Relaxed surfaces of MgAlPt2 (Fm-3m)

Miller indices refer to the conventional cell with roughly a = 6.2 Å. A slab's termination, or an adsorbate's site, needn't be the most stable one. Unless it was free, the lattice is the bulk crystal's, which may come from another functional.

A (110) slab (7 Al, 7 Mg and 14 Pt atoms), relaxed in r2SCAN:
28
Lattice="4.3766 0 0 0 6.1894 0 0 0 27.4497" pbc="T T F"
Mg 0 0 6.886
Al 0 3.095 7.228
Pt 2.188 1.625 7.307
Pt 2.188 4.565 7.307
Al 2.188 0 9.283
Pt 0 1.515 9.393
Mg 2.188 3.095 9.42
Pt 0 4.674 9.393
Pt 2.188 1.532 11.547
Al 0 3.095 11.534
Pt 2.188 4.657 11.547
Mg 0 0 11.559
Al 2.188 0 13.725
Pt 0 1.554 13.725
Mg 2.188 3.095 13.725
Pt 0 4.635 13.725
Mg 0 0 15.89
Pt 2.188 1.532 15.903
Al 0 3.095 15.916
Pt 2.188 4.657 15.903
Mg 2.188 3.095 18.03
Pt 0 1.515 18.057
Pt 0 4.674 18.057
Al 2.188 0 18.167
Pt 2.188 1.625 20.143
Pt 2.188 4.565 20.143
Al 0 3.095 20.222
Mg 0 0 20.564

A (331) slab (16 Al, 16 Mg and 32 Pt atoms), relaxed in r2SCAN:
64
Lattice="4.3766 0 0 0 19.077 0 0 0 25.6795" pbc="T T F"
Mg 0 19.008 7.317
Pt 0 7.91 7.744
Al 2.188 6.602 7.912
Pt 2.188 17.481 7.912
Al 0 16.053 8.06
Mg 2.188 3.482 8.198
Pt 0 5.103 8.299
Mg 0 13.012 8.294
Pt 2.188 14.622 8.454
Pt 0 2.045 8.996
Pt 2.188 11.55 9.05
Al 0 10.07 9.136
Al 2.188 0.564 9.288
Pt 2.188 8.673 9.563
Pt 0 18.077 9.876
Mg 0 7.084 10.051
Mg 2.188 16.528 10.25
Pt 2.188 5.572 10.332
Pt 0 14.975 10.494
Al 0 4.096 10.593
Al 2.188 13.476 10.697
Pt 2.188 2.652 11.004
Pt 0 12.006 11.077
Mg 0 1.098 11.439
Mg 2.188 10.528 11.426
Pt 0 9.078 11.787
Pt 2.188 18.653 11.831
Al 2.188 7.574 12.053
Al 0 16.98 12.229
Pt 0 6.116 12.472
Pt 2.188 15.391 12.614
Mg 2.188 4.636 12.783
Mg 0 13.939 12.897
Pt 0 3.184 13.066
Pt 2.188 12.459 13.208
Al 2.188 1.595 13.451
Al 0 11.001 13.627
Pt 0 18.999 13.848
Pt 2.188 9.497 13.893
Mg 2.188 17.477 14.24
Mg 0 8.047 14.253
Pt 2.188 6.569 14.603
Pt 0 15.923 14.676
Al 0 5.099 14.983
Al 2.188 14.479 15.086
Pt 2.188 3.6 15.185
Pt 0 13.003 15.347
Mg 0 2.047 15.43
Mg 2.188 11.491 15.628
Pt 2.188 0.498 15.803
Pt 0 9.902 16.116
Al 0 18.011 16.392
Al 2.188 8.505 16.543
Pt 0 7.024 16.63
Pt 2.188 16.53 16.684
Pt 0 3.953 17.226
Mg 2.188 5.563 17.386
Pt 2.188 13.472 17.38
Mg 0 15.093 17.481
Al 2.188 2.522 17.619
Pt 0 1.094 17.768
Al 0 11.973 17.768
Pt 2.188 10.665 17.935
Mg 2.188 18.644 18.362

A (221) slab (10 Al, 10 Mg and 20 Pt atoms), relaxed in r2SCAN:
40
Lattice="4.3766 0 0 0 13.1297 0 0 0 24.6357" pbc="T T F"
Pt 2.188 4.239 7.578
Mg 2.188 9.493 7.664
Al 0 2.966 7.868
Mg 0 13.065 8.327
Pt 2.188 1.509 8.389
Pt 0 8.037 8.389
Al 2.188 6.569 8.638
Pt 2.188 11.723 9.212
Pt 0 5.207 9.281
Al 0 10.282 9.583
Mg 2.188 3.643 9.958
Pt 2.188 8.831 10.281
Pt 0 2.142 10.38
Al 2.188 0.715 10.78
Mg 0 7.353 10.843
Pt 0 12.455 11.243
Pt 2.188 5.92 11.294
Mg 2.188 11.013 11.722
Al 0 4.349 11.801
Pt 0 9.609 12.198
Pt 2.188 2.791 12.438
Al 2.188 8.051 12.835
Mg 0 1.387 12.913
Pt 0 6.48 13.342
Pt 2.188 13.075 13.392
Mg 2.188 5.047 13.792
Al 0 11.685 13.856
Pt 2.188 10.258 14.255
Pt 0 3.569 14.354
Mg 0 8.758 14.678
Al 2.188 2.118 15.053
Pt 0 0.677 15.423
Pt 2.188 7.194 15.355
Al 0 5.831 15.997
Pt 2.188 4.363 16.246
Pt 0 10.891 16.246
Mg 2.188 12.465 16.309
Al 2.188 9.434 16.767
Mg 0 2.908 16.972
Pt 0 8.161 17.058

A (211) slab (9 Al, 9 Mg and 18 Pt atoms), relaxed in r2SCAN:
36
Lattice="4.3766 0 0 0 10.7203 0 0 0 24.4272" pbc="T T F"
Mg 0 0.507 6.983
Pt 0 8.475 7.218
Al 0 5.795 7.303
Pt 0 3.232 7.429
Mg 2.188 7.578 8.12
Al 2.188 2.258 8.294
Pt 2.188 10.349 8.288
Pt 2.188 4.934 8.437
Al 0 9.284 9.513
Pt 0 1.242 9.647
Pt 0 6.633 9.673
Mg 0 3.939 9.831
Mg 2.188 0.186 10.829
Pt 2.188 8.186 10.872
Pt 2.188 2.877 10.984
Al 2.188 5.548 10.963
Pt 0 9.86 12.016
Al 0 1.787 12.214
Mg 0 7.147 12.214
Pt 0 4.434 12.411
Pt 2.188 0.697 13.443
Al 2.188 8.746 13.464
Mg 2.188 3.388 13.599
Pt 2.188 6.107 13.555
Mg 0 10.355 14.596
Pt 0 2.332 14.78
Pt 0 7.661 14.754
Al 0 5.01 14.914
Pt 2.188 9.36 15.99
Al 2.188 1.315 16.133
Pt 2.188 3.945 16.139
Mg 2.188 6.716 16.307
Pt 0 0.341 16.998
Al 0 8.499 17.124
Pt 0 5.819 17.209
Mg 0 3.067 17.445
